Relaxed structures from a DFT study of the (43-71) twin boundary in hcp Ru

They can include metastable forms and reference structures, such as a clean host or a free molecule. Learned potentials proposed many of the starting structures, and made any amorphous part.

The cleaved cell (Ru124, net moment 0.8 μB), relaxed in r2SCAN:
124
Lattice="6.3328 0 0 0.5417 11.1158 0 0 0 37.2361" pbc="T T F"
Ru 1.279 9.763 6.449
Ru 0.979 1.252 6.656
Ru 3.592 1.76 6.754
Ru 3.875 4.392 7.044
Ru 6.46 4.937 7.113
Ru 0.412 7.505 7.425
Ru 2.985 8.068 7.504
Ru 3.282 10.632 7.747
Ru 5.325 0.047 7.783
Ru 5.615 2.652 8.092
Ru 1.829 3.219 8.152
Ru 2.153 5.796 8.495
Ru 4.711 6.338 8.567
Ru 5.026 8.897 8.885
Ru 1.26 9.426 8.966
Ru 1.017 0.915 9.216
Ru 3.588 1.453 9.311
Ru 3.879 4.076 9.616
Ru 6.458 4.591 9.685
Ru 0.414 7.192 10.054
Ru 3 7.725 10.109
Ru 3.287 10.32 10.42
Ru 5.871 10.845 10.477
Ru 5.606 2.336 10.766
Ru 1.859 2.869 10.83
Ru 2.141 5.476 11.18
Ru 4.727 5.997 11.258
Ru 5.013 8.589 11.579
Ru 1.272 9.104 11.678
Ru 1.007 0.597 11.927
Ru 3.591 1.122 11.993
Ru 3.876 3.754 12.299
Ru 6.471 4.27 12.369
Ru 0.406 6.869 12.766
Ru 3.007 7.383 12.827
Ru 3.286 9.974 13.109
Ru 5.87 10.499 13.163
Ru 5.608 2.001 13.411
Ru 1.854 2.537 13.478
Ru 2.153 5.164 13.9
Ru 4.733 5.691 13.973
Ru 5.016 8.263 14.309
Ru 1.271 8.765 14.373
Ru 1.013 0.243 14.597
Ru 3.597 0.772 14.641
Ru 3.875 3.426 14.906
Ru 6.469 3.967 14.968
Ru 0.419 6.561 15.496
Ru 2.998 7.08 15.561
Ru 3.276 9.629 15.844
Ru 5.877 10.144 15.887
Ru 5.597 1.654 16.017
Ru 1.851 2.241 16.083
Ru 2.19 4.86 16.586
Ru 4.746 5.392 16.71
Ru 4.995 7.906 17.183
Ru 1.267 8.384 17.219
Ru 3.596 0.472 17.295
Ru 1.55 11.04 17.268
Ru 3.891 3.071 17.437
Ru 6.447 3.627 17.461
Ru 5.654 1.446 18.616
Ru 1.862 1.973 18.617
Ru 3.012 6.685 18.624
Ru 3.287 9.414 18.619
Ru 5.886 9.964 18.614
Ru 0.394 6.194 18.673
Ru 3.886 3.064 19.802
Ru 6.439 3.619 19.774
Ru 3.594 0.474 19.937
Ru 4.997 7.899 20.039
Ru 1.267 8.399 20.019
Ru 1.552 11.041 19.958
Ru 4.738 5.378 20.533
Ru 2.184 4.85 20.637
Ru 5.592 1.646 21.219
Ru 1.848 2.232 21.153
Ru 5.877 10.135 21.337
Ru 3.272 9.629 21.381
Ru 0.419 6.552 21.708
Ru 3.001 7.074 21.652
Ru 3.877 3.412 22.337
Ru 6.469 3.956 22.272
Ru 1.014 0.235 22.636
Ru 3.591 0.766 22.599
Ru 5.015 8.252 22.911
Ru 1.27 8.754 22.854
Ru 4.738 5.68 23.248
Ru 2.152 5.156 23.324
Ru 5.607 1.996 23.822
Ru 1.854 2.525 23.752
Ru 3.282 9.961 24.121
Ru 5.873 10.495 24.053
Ru 2.996 7.37 24.388
Ru 0.406 6.862 24.467
Ru 3.874 3.744 24.946
Ru 6.468 4.264 24.878
Ru 1.013 0.587 25.304
Ru 3.59 1.121 25.252
Ru 5.01 8.574 25.593
Ru 1.265 9.099 25.57
Ru 2.147 5.458 26.049
Ru 4.726 5.991 25.98
Ru 1.865 2.853 26.425
Ru 5.597 2.333 26.492
Ru 5.874 10.835 26.73
Ru 3.272 10.295 26.812
Ru 3.002 7.685 27.107
Ru 0.422 7.155 27.177
Ru 3.919 4.048 27.612
Ru 6.452 4.593 27.551
Ru 3.563 1.456 27.936
Ru 1.016 0.898 28.001
Ru 5.02 8.909 28.28
Ru 1.242 9.448 28.268
Ru 4.705 6.347 28.616
Ru 2.132 5.822 28.703
Ru 1.851 3.223 28.976
Ru 5.62 2.587 29.06
Ru 3.293 10.607 29.396
Ru 5.845 11.093 29.373
Ru 2.967 8.018 29.703
Ru 0.389 7.64 29.758
Ru 5.045 9.098 30.787
